Relaxed surfaces of Si (C2/m)

Miller indices refer to the conventional cell with roughly a = 6.6 Å, b = 11.4 Å, c = 27.0 Å, beta = 96.3°. A slab's termination, or an adsorbate's site, needn't be the most stable one. Unless it was free, the lattice is the bulk crystal's, which may come from another functional.

A (001) slab (Si50), relaxed in r2SCAN:
50
Lattice="6.6076 0 0 -3.2891 5.7308 0 0 0 39.509" pbc="T T F"
Si 0.363 0.627 6.883
Si 4.952 0.626 8.328
Si 1.375 2.375 8.329
Si -1.922 4.607 8.328
Si 3.671 2.537 8.931
Si 0.373 4.447 8.931
Si 0.362 0.626 9.508
Si 3.674 2.541 11.351
Si 0.375 4.451 11.351
Si 0.365 0.63 11.791
Si 2.635 0.631 12.265
Si -0.764 2.6 12.265
Si 2.544 4.394 12.267
Si 2.597 0.629 14.625
Si -0.747 2.566 14.625
Si 2.562 4.424 14.626
Si 4.788 0.631 15.423
Si 1.463 2.527 15.422
Si -1.836 4.466 15.423
Si 4.776 0.63 17.779
Si 1.468 2.535 17.779
Si -1.831 4.456 17.779
Si 0.366 0.632 18.582
Si 3.674 2.542 18.574
Si 0.376 4.452 18.574
Si 0.365 0.63 20.927
Si 3.674 2.541 20.935
Si 0.375 4.451 20.935
Si 2.562 0.632 21.73
Si -0.727 2.536 21.73
Si 2.581 4.458 21.73
Si 2.551 0.631 24.086
Si -0.723 2.526 24.086
Si 2.586 4.466 24.087
Si 4.741 0.633 24.884
Si 1.487 2.568 24.883
Si -1.811 4.427 24.884
Si 4.703 0.63 27.243
Si 1.505 2.599 27.242
Si -1.794 4.393 27.243
Si 0.366 0.632 27.718
Si 3.674 2.542 28.158
Si 0.376 4.452 28.158
Si 0.368 0.636 30.001
Si 3.676 2.546 30.578
Si 0.378 4.455 30.578
Si 2.386 0.636 31.181
Si -0.636 2.386 31.181
Si 2.674 4.617 31.18
Si 0.368 0.635 32.626

A (110) slab (Si100), relaxed in r2SCAN with the first 38 atoms held:
100
Lattice="6.6076 0 0 -1.4766 27.0094 0 0 0 24.9115" pbc="T T F"
Si -0.357 24.141 10.372
Si 1.852 24.932 10.443
Si 3.328 0.274 10.665
Si 5.534 1.067 10.746
Si 5.538 3.414 10.975
Si 1.144 4.203 11.013
Si 1.158 6.552 11.203
Si 5.128 13.096 11.182
Si 3.141 14.528 11.35
Si 3.327 7.462 11.354
Si 5.169 15.691 11.5
Si 3.329 9.869 11.585
Si 5.171 17.946 11.717
Si 5.596 10.623 11.76
Si 0.822 18.479 11.75
Si 0.786 20.826 11.968
Si 2.976 21.617 12.045
Si 2.965 23.961 12.267
Si 5.161 24.759 12.346
Si 0.029 0.086 12.565
Si 2.225 0.884 12.645
Si 2.213 3.229 12.867
Si 4.404 4.02 12.943
Si 4.368 6.366 13.161
Si 0.019 6.899 13.195
Si -0.406 14.222 13.151
Si 1.861 14.976 13.327
Si 0.02 9.154 13.411
Si 2.048 10.317 13.562
Si 1.863 17.383 13.558
Si 0.062 11.749 13.729
Si 4.032 18.293 13.709
Si 4.046 20.643 13.898
Si -0.348 21.431 13.936
Si -0.344 23.778 14.165
Si 1.862 24.571 14.246
Si 5.546 0.704 14.539
Si 1.862 26.923 14.469
Si 5.191 3.682 6.896
Si 1.971 26.768 6.989
Si 3.419 7.272 7.114
Si 5.072 1.36 7.489
Si 0.644 4.44 7.721
Si 5.045 18.042 7.691
Si 3.142 14.434 7.766
Si 1.296 6.646 7.909
Si 0.485 21.297 7.901
Si 5.212 10.941 8.097
Si 3.575 9.329 8.168
Si 2.814 24.688 8.27
Si 4.899 15.792 8.395
Si 0.411 18.99 8.451
Si 2.487 22.315 8.553
Si 2.396 1.099 8.714
Si 0.142 0.449 8.782
Si 5.01 25.183 8.753
Si 2.31 3.466 9.026
Si 4.502 4.403 9.089
Si 3.751 12.543 9.063
Si 4.363 6.815 9.308
Si -0.04 7.696 9.473
Si 2.328 10.693 9.603
Si 1.974 15.408 9.556
Si 0.05 10.067 9.711
Si -0.254 14.653 9.735
Si 1.929 17.796 9.746
Si 4.086 18.78 9.742
Si 4.007 21.152 9.968
Si -0.327 21.802 10.089
Si 5.516 3.043 14.823
Si 1.183 3.693 14.944
Si 1.104 6.065 15.17
Si 3.261 7.049 15.166
Si 5.443 10.192 15.176
Si 5.14 14.778 15.2
Si 2.862 14.152 15.309
Si 3.216 9.437 15.355
Si 5.23 17.149 15.439
Si 0.826 18.03 15.603
Si 1.439 12.302 15.849
Si 0.688 20.442 15.822
Si 2.88 21.38 15.886
Si 5.048 24.396 16.13
Si 2.794 23.746 16.198
Si -1.296 26.672 16.158
Si 2.703 2.53 16.358
Si 4.779 5.855 16.46
Si 0.29 9.053 16.516
Si 2.375 0.157 16.642
Si 1.615 15.516 16.743
Si -0.023 13.904 16.815
Si 4.704 3.548 17.011
Si 3.894 18.199 17.002
Si 2.048 10.411 17.146
Si 0.145 6.803 17.22
Si 4.546 20.405 17.191
Si 0.117 23.485 17.422
Si 1.771 17.573 17.798
Si 1.742 25.087 17.923
Si -0.001 21.163 18.016

A (133) slab (Si200), relaxed in r2SCAN with the first 88 atoms held:
200
Lattice="11.4617 0 0 3.1517 29.1984 0 0 0 25.2113" pbc="T T F"
Si 3.175 18.848 10.258
Si 5.07 22.203 10.402
Si 8.9 22.198 10.428
Si 12.738 22.21 10.4
Si 10.708 14.261 10.564
Si 7.147 14.403 10.572
Si 3.17 25.542 10.628
Si 6.99 25.535 10.624
Si 10.81 25.535 10.624
Si 3.155 14.287 10.846
Si 12.727 17.6 10.846
Si 5.071 28.868 10.845
Si 8.899 28.874 10.833
Si 12.723 28.872 10.844
Si 5.081 17.597 10.853
Si 11.477 3.014 11.025
Si 8.926 17.95 11.012
Si 3.807 2.995 11.071
Si 7.678 3.013 11.074
Si 3.171 21.033 11.143
Si 6.97 21.034 11.095
Si 10.84 21.052 11.098
Si 5.721 6.097 11.157
Si 1.921 6.447 11.323
Si 9.566 6.45 11.316
Si 11.492 9.76 11.323
Si 5.076 24.373 11.325
Si 8.9 24.372 11.335
Si 12.728 24.377 11.323
Si 3.167 27.703 11.541
Si 6.989 27.71 11.544
Si 10.809 27.71 11.545
Si 7.5 9.644 11.596
Si 3.939 9.787 11.604
Si 5.747 1.849 11.741
Si 1.909 1.837 11.768
Si 9.578 1.845 11.767
Si 11.472 5.199 11.911
Si 3.774 5.16 12.002
Si 7.697 5.188 12.007
Si 5.724 8.183 12.041
Si 3.129 12.185 12.113
Si 1.924 8.673 12.266
Si 9.569 8.676 12.26
Si 7.001 14.086 12.945
Si 10.818 14.084 12.951
Si 5.796 10.574 13.098
Si 3.201 14.576 13.17
Si 5.151 17.599 13.209
Si 12.69 17.571 13.205
Si 8.915 17.561 13.3
Si 7.015 20.922 13.443
Si 10.809 20.915 13.444
Si 3.178 20.911 13.47
Si 4.986 12.973 13.607
Si 1.425 13.115 13.615
Si 5.087 24.247 13.667
Si 12.729 24.247 13.666
Si 8.909 24.254 13.67
Si 8.895 13 13.888
Si 7.004 16.312 13.888
Si 10.82 16.309 13.896
Si 3.177 27.586 13.876
Si 7 27.585 13.887
Si 10.81 27.581 13.888
Si 1.955 1.725 14.116
Si 5.754 1.727 14.068
Si 9.546 1.707 14.113
Si 3.203 16.662 14.055
Si 12.709 19.746 14.137
Si 5.118 19.764 14.141
Si 11.461 4.809 14.199
Si 8.91 19.745 14.186
Si 3.844 5.162 14.358
Si 7.66 5.159 14.365
Si 5.769 8.472 14.365
Si 3.177 23.084 14.378
Si 7.005 23.089 14.366
Si 10.816 23.085 14.367
Si 1.778 8.356 14.639
Si 9.679 8.499 14.647
Si 5.087 26.422 14.587
Si 8.907 26.415 14.583
Si 12.728 26.423 14.587
Si 7.649 0.549 14.811
Si 3.855 0.557 14.81
Si 11.486 0.561 14.784
Si 5.75 3.911 14.954
Si 3.254 16.797 6.628
Si 10.852 16.806 6.793
Si 8.92 20.324 6.814
Si 7 23.634 7.134
Si 3.178 23.691 7.138
Si 12.734 27.062 7.233
Si 3.818 1.353 7.451
Si 5.91 13.28 7.474
Si 6.98 16.839 7.563
Si 9.538 4.81 7.708
Si 5.033 15.546 7.702
Si 10.682 19.01 7.72
Si 12.697 20.151 7.657
Si 5.069 20.284 7.686
Si 8.966 15.716 7.78
Si 12.82 16.233 7.843
Si 7.103 19.163 7.763
Si 3.2 18.89 7.853
Si 10.766 23.588 7.878
Si 3.62 8.231 8.045
Si 11.337 10.559 7.96
Si 8.791 22.379 8.047
Si 12.821 22.475 8.026
Si 5.07 22.585 8.006
Si 5.02 27.026 8.103
Si 8.895 27.046 8.071
Si 3.036 25.814 8.248
Si 10.927 25.902 8.24
Si 7.641 1.305 8.286
Si 11.447 1.252 8.293
Si 6.972 25.744 8.254
Si 8.068 13.581 8.4
Si 2.035 0.137 8.477
Si 5.618 0.158 8.458
Si 1.844 4.73 8.48
Si 12.687 29.129 8.485
Si 11.321 3.548 8.629
Si 1.729 11.907 8.611
Si 7.76 3.611 8.747
Si 5.517 7.053 8.673
Si 5.429 11.477 8.725
Si 9.332 11.579 8.685
Si 3.775 3.408 8.766
Si 5.696 4.773 8.844
Si 7.571 8.064 8.758
Si 9.552 6.866 9.015
Si 1.846 7.038 9.007
Si 11.346 8.461 9.152
Si 3.497 10.266 9.263
Si 7.434 10.312 9.311
Si 12.714 15.339 9.978
Si 5.086 15.387 10.037
Si 11.285 11.871 10.149
Si 8.912 15.793 10.137
Si 10.886 18.919 10.126
Si 6.947 18.86 10.152
Si 9.501 3.841 15.085
Si 1.978 3.899 15.059
Si 11.475 6.967 15.075
Si 9.102 10.888 15.062
Si 3.839 7.372 15.174
Si 7.673 7.42 15.233
Si 1.491 12.447 15.9
Si 5.428 12.493 15.949
Si 9.041 14.298 16.059
Si 7.079 15.722 16.204
Si 10.835 15.893 16.196
Si 3.229 17.986 16.368
Si 5.15 19.351 16.445
Si 11.055 11.181 16.526
Si 3.496 11.282 16.486
Si 12.815 14.695 16.453
Si 3.408 15.707 16.538
Si 12.626 19.148 16.464
Si 7.196 10.852 16.601
Si 9.066 19.211 16.582
Si 7.081 18.029 16.732
Si 6.89 22.623 16.734
Si 10.851 22.828 16.726
Si 12.318 9.178 16.812
Si 3.307 22.601 16.754
Si 8.94 21.507 16.918
Si 12.746 21.454 16.926
Si 9.041 26.144 16.963
Si 12.612 26.056 16.971
Si 5.104 26.214 16.958
Si 3.182 24.911 17.14
Si 7.056 24.932 17.108
Si 3.855 0.174 17.205
Si 7.566 0.284 17.185
Si 0.134 0.38 17.164
Si 5.305 14.528 17.166
Si 9.049 12.201 17.251
Si 12.772 28.37 17.333
Si 1.822 3.596 17.448
Si 5.725 3.87 17.358
Si 7.567 6.527 17.368
Si 11.421 7.043 17.431
Si 3.856 2.475 17.525
Si 9.705 3.749 17.491
Si 3.892 7.213 17.509
Si 10.849 17.95 17.503
Si 7.689 2.608 17.554
Si 1.945 5.92 17.648
Si 3.015 9.48 17.737
Si 5.107 21.407 17.76
Si 10.804 24.895 17.978
Si 5.077 28.323 18.077
Si 8.899 28.267 18.073
Si 11.467 2.435 18.397
Si 9.535 5.953 18.418
Si 5.671 5.962 18.583

A (13-2) slab (Si200), relaxed in r2SCAN with the first 74 atoms held:
200
Lattice="11.4617 0 0 -2.5368 27.3752 0 0 0 26.6925" pbc="T T F"
Si 5.75 8.783 11.384
Si 3.837 2.4 11.55
Si 1.974 8.827 11.469
Si 9.513 8.801 11.481
Si 0.016 2.392 11.551
Si 7.658 2.4 11.55
Si 0.047 12.868 11.606
Si 1.442 16.931 11.647
Si -0.588 23.371 11.634
Si 7.003 23.355 11.641
Si 5.002 16.809 11.719
Si 3.205 23.38 11.682
Si 3.956 13.047 11.825
Si 1.955 6.5 11.903
Si 5.754 6.475 11.862
Si 9.546 6.484 11.91
Si 7.517 12.924 11.897
Si 8.912 16.987 11.938
Si 0.018 0.088 11.993
Si 3.838 0.08 11.993
Si 7.658 0.08 11.994
Si 6.984 21.028 12.074
Si -0.554 21.054 12.062
Si 3.209 21.072 12.16
Si 5.813 14.532 12.629
Si 1.941 12.489 12.994
Si 9.586 12.488 12.987
Si 0.025 5.903 13.104
Si 3.855 5.914 13.128
Si 7.649 5.909 13.133
Si 5.741 11.956 13.079
Si -0.612 26.878 13.222
Si 3.211 26.883 13.231
Si 7.039 26.881 13.219
Si 1.299 20.362 13.342
Si 8.96 20.745 13.286
Si 1.938 10.114 13.447
Si 9.583 10.112 13.439
Si 5.115 20.363 13.35
Si 5.738 9.731 13.503
Si 0.025 3.592 13.558
Si 3.849 3.597 13.567
Si 7.659 3.594 13.57
Si 8.957 18.519 13.71
Si -0.619 24.561 13.661
Si 3.212 24.572 13.684
Si 7.049 24.566 13.655
Si 1.295 17.986 13.795
Si 5.112 17.988 13.802
Si 8.885 15.944 14.16
Si 0.027 9.403 14.629
Si 3.791 9.422 14.727
Si 7.714 9.447 14.715
Si 1.935 3.02 14.796
Si 5.755 3.012 14.796
Si 9.577 3.02 14.795
Si 5.786 13.488 14.851
Si 7.181 17.552 14.892
Si 1.281 23.975 14.886
Si 5.152 23.991 14.879
Si 8.944 24.001 14.927
Si -0.72 17.429 14.964
Si 0.032 7.095 15.107
Si 7.695 7.121 15.148
Si 1.795 13.544 15.142
Si 9.696 13.667 15.07
Si 1.936 0.7 15.239
Si 5.758 0.708 15.238
Si 9.577 0.7 15.239
Si 3.824 7.104 15.155
Si 3.189 17.607 15.183
Si 1.262 21.648 15.319
Si 5.185 21.674 15.307
Si 8.948 21.692 15.405
Si 4.441 19.127 6.869
Si 9.104 18.799 7.075
Si 7.644 3.164 7.19
Si 5.751 9.24 7.153
Si 3.204 24.38 7.252
Si -0.242 17.801 7.507
Si 2.055 18.512 7.571
Si -0.002 3.136 7.785
Si 3.875 3.132 7.76
Si 5.501 17.285 7.838
Si 1.959 9.239 7.908
Si 9.505 9.213 7.926
Si 6.992 24.322 7.876
Si -0.567 24.243 8.016
Si 5.83 1.854 8.138
Si 9.485 1.898 8.14
Si 3.932 8.025 8.087
Si 7.545 7.991 8.102
Si 1.936 1.85 8.166
Si 0.012 7.971 8.178
Si 1.909 11.581 8.182
Si 9.561 11.552 8.217
Si 1.427 23.036 8.227
Si 5.011 23.12 8.233
Si 8.914 23.005 8.272
Si 7.897 17.158 8.417
Si 7.643 5.521 8.522
Si 3.329 16.564 8.484
Si 0.007 5.539 8.624
Si 3.852 5.566 8.586
Si 5.079 20.658 8.638
Si 3.208 26.677 8.582
Si 5.723 11.06 8.699
Si 8.947 20.567 8.707
Si -0.601 26.607 8.66
Si 7.027 26.709 8.683
Si -1.122 16.093 8.847
Si 1.341 20.545 8.782
Si 0.019 11.451 9.635
Si 3.733 11.634 9.742
Si 7.715 11.658 9.74
Si 5.766 5.209 9.888
Si 9.527 5.25 9.898
Si 1.941 5.256 9.911
Si -0.638 19.989 10.004
Si 7.006 20.013 9.969
Si 1.338 26.31 9.956
Si 5.084 26.339 9.956
Si 8.942 26.29 9.984
Si 3.254 20.142 10.061
Si 3.838 9.281 10.177
Si 7.663 9.296 10.184
Si 1.926 2.929 10.318
Si 5.735 2.895 10.294
Si 9.579 2.922 10.308
Si 0.009 9.221 10.294
Si 2.731 15.076 10.303
Si 0.41 14.908 10.409
Si 1.303 23.989 10.405
Si 5.119 24.024 10.426
Si 3.287 17.809 10.465
Si 8.932 23.967 10.451
Si -0.653 17.643 10.598
Si 7.027 17.661 10.59
Si 3.893 12.788 16.186
Si 2.307 15.628 16.203
Si 1.922 6.48 16.389
Si 5.753 6.514 16.37
Si 9.604 6.49 16.371
Si 7.791 12.854 16.448
Si 0.014 0.203 16.48
Si 3.849 0.17 16.469
Si 7.668 0.215 16.469
Si -0.043 14.722 16.551
Si -0.592 21.175 16.635
Si 3.268 21.312 16.587
Si 7.688 10.47 16.747
Si 6.999 21.092 16.66
Si 1.932 4.15 16.826
Si 5.771 4.177 16.814
Si 9.571 4.164 16.826
Si 0.015 10.165 16.792
Si 3.886 10.435 16.764
Si 5.109 25.281 16.836
Si 0.78 12.332 16.877
Si 1.262 25.225 16.892
Si 8.935 25.27 16.898
Si 7.003 18.664 17.051
Si -0.748 18.82 17.076
Si 3.204 18.988 17.12
Si 4.069 15.573 17.77
Si 5.792 9.86 18.019
Si 4.972 17.708 17.983
Si 0.022 3.75 18.133
Si 3.858 3.742 18.119
Si 9.538 9.834 18.075
Si 1.983 9.864 18.055
Si 7.665 3.859 18.172
Si 6.988 24.948 18.172
Si -0.64 24.982 18.244
Si 3.216 24.981 18.17
Si 1.219 19.182 18.326
Si 3.976 13.359 18.474
Si 8.838 19.017 18.506
Si 0.085 1.21 18.648
Si 3.783 1.188 18.63
Si 7.641 1.3 18.618
Si 2 7.4 18.608
Si 5.874 7.354 18.586
Si 9.512 7.356 18.582
Si 5.94 12.143 18.706
Si 9.433 12.188 18.679
Si -0.732 22.538 18.668
Si 6.543 22.516 18.72
Si 3.492 22.557 18.664
Si -0.102 13.56 18.762
Si 7.662 13.686 18.755
Si 1.364 21.441 18.872
Si 8.608 21.361 18.856
Si 0.038 6.145 18.98
Si 3.913 6.105 19.013
Si 1.908 12.207 18.96
Si 9.557 0.001 19.071
Si 3.21 27.357 19.176
Si 7.695 6.085 19.532
Si -0.609 27.316 19.562

A (13-2) slab (Si200), relaxed in r2SCAN with the first 74 atoms held:
200
Lattice="11.4617 0 0 -2.5368 27.3752 0 0 0 26.6925" pbc="T T F"
Si 5.75 8.783 11.384
Si 3.837 2.4 11.55
Si 1.974 8.827 11.469
Si 9.513 8.801 11.481
Si 0.016 2.392 11.551
Si 7.658 2.4 11.55
Si 0.047 12.868 11.606
Si 1.442 16.931 11.647
Si -0.588 23.371 11.634
Si 7.003 23.355 11.641
Si 5.002 16.809 11.719
Si 3.205 23.38 11.682
Si 3.956 13.047 11.825
Si 1.955 6.5 11.903
Si 5.754 6.475 11.862
Si 9.546 6.484 11.91
Si 7.517 12.924 11.897
Si 8.912 16.987 11.938
Si 0.018 0.088 11.993
Si 3.838 0.08 11.993
Si 7.658 0.08 11.994
Si 6.984 21.028 12.074
Si -0.554 21.054 12.062
Si 3.209 21.072 12.16
Si 5.813 14.532 12.629
Si 1.941 12.489 12.994
Si 9.586 12.488 12.987
Si 0.025 5.903 13.104
Si 3.855 5.914 13.128
Si 7.649 5.909 13.133
Si 5.741 11.956 13.079
Si -0.612 26.878 13.222
Si 3.211 26.883 13.231
Si 7.039 26.881 13.219
Si 1.299 20.362 13.342
Si 8.96 20.745 13.286
Si 1.938 10.114 13.447
Si 9.583 10.112 13.439
Si 5.115 20.363 13.35
Si 5.738 9.731 13.503
Si 0.025 3.592 13.558
Si 3.849 3.597 13.567
Si 7.659 3.594 13.57
Si 8.957 18.519 13.71
Si -0.619 24.561 13.661
Si 3.212 24.572 13.684
Si 7.049 24.566 13.655
Si 1.295 17.986 13.795
Si 5.112 17.988 13.802
Si 8.885 15.944 14.16
Si 0.027 9.403 14.629
Si 3.791 9.422 14.727
Si 7.714 9.447 14.715
Si 1.935 3.02 14.796
Si 5.755 3.012 14.796
Si 9.577 3.02 14.795
Si 5.786 13.488 14.851
Si 7.181 17.552 14.892
Si 1.281 23.975 14.886
Si 5.152 23.991 14.879
Si 8.944 24.001 14.927
Si -0.72 17.429 14.964
Si 0.032 7.095 15.107
Si 7.695 7.121 15.148
Si 1.795 13.544 15.142
Si 9.696 13.667 15.07
Si 1.936 0.7 15.239
Si 5.758 0.708 15.238
Si 9.577 0.7 15.239
Si 3.824 7.104 15.155
Si 3.189 17.607 15.183
Si 1.262 21.648 15.319
Si 5.185 21.674 15.307
Si 8.948 21.692 15.405
Si 4.445 19.142 6.873
Si 5.747 9.229 7.114
Si 9.114 18.801 7.088
Si 0.006 3.14 7.322
Si 3.219 24.367 7.301
Si 7.663 3.124 7.438
Si -0.231 17.81 7.514
Si 2.059 18.528 7.568
Si 3.836 3.087 7.7
Si 5.508 17.299 7.828
Si -0.574 24.29 7.837
Si 7.019 24.345 7.758
Si 1.958 9.202 7.907
Si 9.52 9.195 7.919
Si 1.868 1.87 8.15
Si 3.937 7.999 8.076
Si 7.546 7.992 8.088
Si 5.783 1.826 8.151
Si 9.587 1.894 8.155
Si 0.012 7.924 8.192
Si 9.568 11.545 8.212
Si 1.915 11.552 8.192
Si 8.934 23.046 8.245
Si 1.402 23.068 8.225
Si 5.056 23.135 8.253
Si 7.896 17.155 8.413
Si 3.336 16.576 8.476
Si 0.011 5.48 8.578
Si 3.843 5.534 8.593
Si 7.651 5.528 8.569
Si 5.087 20.673 8.639
Si 3.212 26.668 8.596
Si 5.733 11.064 8.677
Si 8.957 20.59 8.699
Si -0.606 26.672 8.676
Si 7.029 26.712 8.676
Si -1.116 16.101 8.843
Si 1.342 20.563 8.772
Si 0.019 11.444 9.639
Si 3.751 11.627 9.742
Si 7.715 11.655 9.736
Si 1.924 5.247 9.906
Si 5.756 5.202 9.899
Si 9.558 5.241 9.903
Si -0.632 19.998 9.997
Si 7.012 20.021 9.965
Si 1.333 26.319 9.961
Si 5.094 26.332 9.963
Si 8.937 26.299 9.985
Si 3.255 20.153 10.056
Si 3.839 9.269 10.171
Si 7.662 9.289 10.181
Si 1.936 2.922 10.311
Si 5.743 2.892 10.3
Si 9.563 2.918 10.312
Si 0.009 9.207 10.288
Si 2.74 15.077 10.292
Si 0.421 14.91 10.411
Si 1.305 23.998 10.411
Si 5.111 24.021 10.439
Si 8.935 23.973 10.438
Si 3.285 17.814 10.459
Si -0.651 17.648 10.593
Si 7.028 17.665 10.587
Si 3.892 12.783 16.186
Si 2.332 15.62 16.194
Si 1.919 6.484 16.397
Si 5.76 6.518 16.363
Si 9.602 6.494 16.369
Si 7.766 12.859 16.406
Si 0.013 0.205 16.491
Si 3.852 0.173 16.475
Si 7.666 0.213 16.465
Si -0.033 14.694 16.563
Si -0.594 21.182 16.634
Si 3.268 21.314 16.583
Si 7.686 10.479 16.741
Si 6.999 21.097 16.657
Si 1.938 4.154 16.827
Si 5.771 4.182 16.811
Si 9.572 4.168 16.823
Si 0.025 10.161 16.796
Si 3.888 10.43 16.766
Si 5.115 25.279 16.84
Si 0.792 12.327 16.893
Si 1.255 25.226 16.892
Si 8.938 25.271 16.902
Si 6.983 18.665 17.05
Si -0.745 18.817 17.077
Si 3.189 18.993 17.117
Si 4.087 15.571 17.754
Si 5.796 9.842 18.022
Si 4.957 17.728 18.003
Si 0.024 3.77 18.133
Si 3.86 3.77 18.125
Si 1.99 9.841 18.068
Si 9.544 9.832 18.072
Si 7.667 3.867 18.172
Si 6.993 24.946 18.181
Si 3.212 24.97 18.161
Si -0.64 24.985 18.257
Si 1.214 19.168 18.354
Si 3.999 13.357 18.47
Si 8.831 19.03 18.485
Si 3.762 1.222 18.632
Si 7.66 1.311 18.611
Si 5.858 7.346 18.574
Si 2.029 7.384 18.624
Si 9.497 7.362 18.578
Si 0.098 1.217 18.66
Si 7.703 13.652 18.727
Si -0.725 22.538 18.682
Si 3.492 22.543 18.677
Si 6.553 22.505 18.719
Si 5.956 12.125 18.757
Si 9.495 12.17 18.753
Si -0.052 13.557 18.809
Si 0.041 6.172 18.95
Si 1.364 21.438 18.872
Si 8.625 21.367 18.864
Si 1.94 12.185 18.962
Si 5.738 0.001 19.067
Si 7.035 27.368 19.057
Si 3.917 6.095 19.193
Si 7.685 6.105 19.561
Si -0.603 27.318 19.594

A (13-1) slab (Si200), relaxed in r2SCAN with the first 72 atoms held:
200
Lattice="11.4617 0 0 3.1856 26.9512 0 0 0 26.9139" pbc="T T F"
Si 12.903 16.042 11.202
Si 3.855 4.926 11.346
Si 11.486 4.918 11.321
Si 5.002 15.911 11.259
Si 7.649 4.921 11.351
Si 3.849 2.573 11.503
Si 7.659 2.57 11.506
Si 11.487 2.569 11.493
Si 8.912 16.062 11.498
Si 5.813 13.541 11.888
Si 5.741 10.93 12.025
Si 1.941 11.47 12.004
Si 9.586 11.469 11.998
Si 3.205 22.44 12.014
Si 7.003 22.419 11.97
Si 10.874 22.436 11.964
Si 6.984 20.057 12.12
Si 10.907 20.084 12.111
Si 5.738 8.67 12.177
Si 1.938 9.057 12.168
Si 9.583 9.057 12.16
Si 3.209 20.091 12.21
Si 5.755 1.845 12.652
Si 1.935 1.853 12.653
Si 9.577 1.853 12.652
Si 5.121 26.447 12.814
Si 12.763 26.447 12.813
Si 8.943 26.455 12.813
Si 7.714 8.243 13.346
Si 11.489 8.209 13.256
Si 5.115 19.243 13.306
Si 12.76 19.243 13.298
Si 8.96 19.63 13.289
Si 3.791 8.216 13.355
Si 8.957 17.37 13.441
Si 3.824 5.864 13.501
Si 7.695 5.881 13.496
Si 11.493 5.86 13.452
Si 5.112 16.831 13.468
Si 12.757 16.83 13.462
Si 8.885 14.759 13.578
Si 5.786 12.238 13.968
Si 3.211 25.731 13.973
Si 7.039 25.73 13.96
Si 10.849 25.727 13.963
Si 3.212 23.381 14.145
Si 7.049 23.379 14.115
Si 10.843 23.373 14.12
Si 9.696 12.389 14.207
Si 1.795 12.258 14.264
Si 7.181 16.267 14.498
Si 1.926 5.145 14.647
Si 5.764 5.143 14.617
Si 9.595 5.151 14.642
Si 10.742 16.136 14.555
Si 1.936 2.795 14.802
Si 5.764 2.794 14.789
Si 9.588 2.798 14.799
Si 3.189 16.287 14.794
Si 11.552 13.766 15.184
Si 11.48 11.155 15.321
Si 3.864 11.694 15.294
Si 7.68 11.694 15.3
Si 12.743 22.644 15.266
Si 5.152 22.661 15.261
Si 8.944 22.665 15.31
Si 5.185 20.309 15.407
Si 12.724 20.282 15.416
Si 11.478 8.895 15.473
Si 3.861 9.281 15.456
Si 7.677 9.282 15.464
Si 8.948 20.316 15.506
Si 7.701 6.444 6.987
Si 11.491 6.439 7.031
Si 3.846 6.627 7.022
Si 7.107 22.97 7.344
Si 10.303 25.308 7.39
Si 13.883 25.387 7.376
Si 5.737 5.351 7.626
Si 1.985 5.343 7.709
Si 9.585 5.253 7.732
Si 5.903 11.665 7.757
Si 7.991 25 7.878
Si 9.61 11.427 7.991
Si 1.854 11.726 8.021
Si 3.1 23.326 8.024
Si 10.92 15.217 8.125
Si 10.827 23.215 8.086
Si 3.593 15.519 8.189
Si 9.263 13.633 8.417
Si 12.731 19.673 8.499
Si 9.594 3.12 8.578
Si 1.955 3.203 8.579
Si 5.768 3.234 8.564
Si 7.662 10.381 8.556
Si 11.566 10.362 8.561
Si 8.882 22.12 8.623
Si 5.191 22.427 8.603
Si 7.692 8.072 8.745
Si 12.744 22.046 8.694
Si 11.49 8.06 8.779
Si 3.852 8.365 8.796
Si 3.932 10.848 8.761
Si 6.988 13.436 8.862
Si 5.845 15.422 8.933
Si 12.268 13.53 9.12
Si 7.664 1.943 9.239
Si 11.517 1.928 9.233
Si 3.87 1.983 9.23
Si 9.024 19.887 9.231
Si 5.071 20.186 9.17
Si 3.23 26.419 9.327
Si 10.835 26.436 9.396
Si 7.05 26.493 9.394
Si 6.983 19.122 9.94
Si 5.754 7.742 10.02
Si 10.996 18.942 9.973
Si 3.087 19.323 9.953
Si 5.747 5.374 10.107
Si 9.578 7.828 10.105
Si 1.959 7.876 10.096
Si 2.78 14.285 10.11
Si 3.267 16.983 10.072
Si 9.562 5.442 10.157
Si 1.956 5.477 10.152
Si 10.829 16.502 10.169
Si 7.011 16.816 10.323
Si 11.524 11.825 10.58
Si 8.954 25.628 10.613
Si 5.127 25.668 10.563
Si 12.775 25.658 10.561
Si 7.531 11.861 10.69
Si 8.95 23.181 10.793
Si 12.773 23.245 10.786
Si 5.105 23.268 10.828
Si 3.898 12.134 10.865
Si 3.851 2.102 15.997
Si 7.67 2.066 16
Si 11.515 2.159 16.072
Si 3.221 26.677 16.146
Si 10.862 26.619 16.198
Si 7.004 26.652 16.182
Si 2.007 8.503 16.611
Si 5.765 8.596 16.623
Si 3.184 17.796 16.625
Si 7.04 19.471 16.552
Si 10.871 19.518 16.61
Si 3.214 20.139 16.643
Si 1.961 6.148 16.739
Si 9.52 8.524 16.674
Si 7.03 17.073 16.724
Si 10.942 17.146 16.652
Si 9.55 6.149 16.761
Si 5.776 6.184 16.758
Si 3.362 15.045 17.048
Si 12.802 25.788 17.328
Si 5.085 25.87 17.358
Si 8.908 25.896 17.37
Si 11.392 12.022 17.487
Si 3.787 12.603 17.458
Si 5.124 23.427 17.492
Si 12.673 23.388 17.52
Si 8.996 23.498 17.541
Si 7.48 11.834 17.678
Si 12.996 16.512 17.707
Si 4.94 16.882 17.846
Si 7.668 5.54 18.019
Si 3.855 5.659 18.011
Si 11.5 5.803 18.031
Si 9.041 17.065 17.995
Si 1.995 11.057 18.076
Si 3.198 22.209 18.14
Si 7.736 3.121 18.163
Si 3.839 3.237 18.158
Si 11.416 3.412 18.249
Si 9.473 10.747 18.242
Si 7.054 22.342 18.236
Si 5.852 10.156 18.46
Si 5.744 2.032 18.733
Si 1.834 2.184 18.72
Si 10.847 20.634 18.741
Si 10.474 0.362 18.865
Si 6.927 20.055 18.856
Si 10.822 22.972 18.938
Si 2.055 8.844 18.969
Si 5.556 12.384 19.032
Si 9.6 8.583 19.117
Si 3.353 20.081 19.097
Si 1.317 0.066 19.344
Si 9.086 19.191 19.278
Si 9.627 2.407 19.376
Si 5.929 8.152 19.488
Si 8.494 26.874 19.476
Si 11.916 17.324 19.626
Si 12.635 19.456 19.591
Si 11.621 7.571 19.718
Si 5.131 18.622 19.688
Si 3.786 7.335 19.76
Si 7.9 7.06 19.878
Si 9.645 17.111 20.245
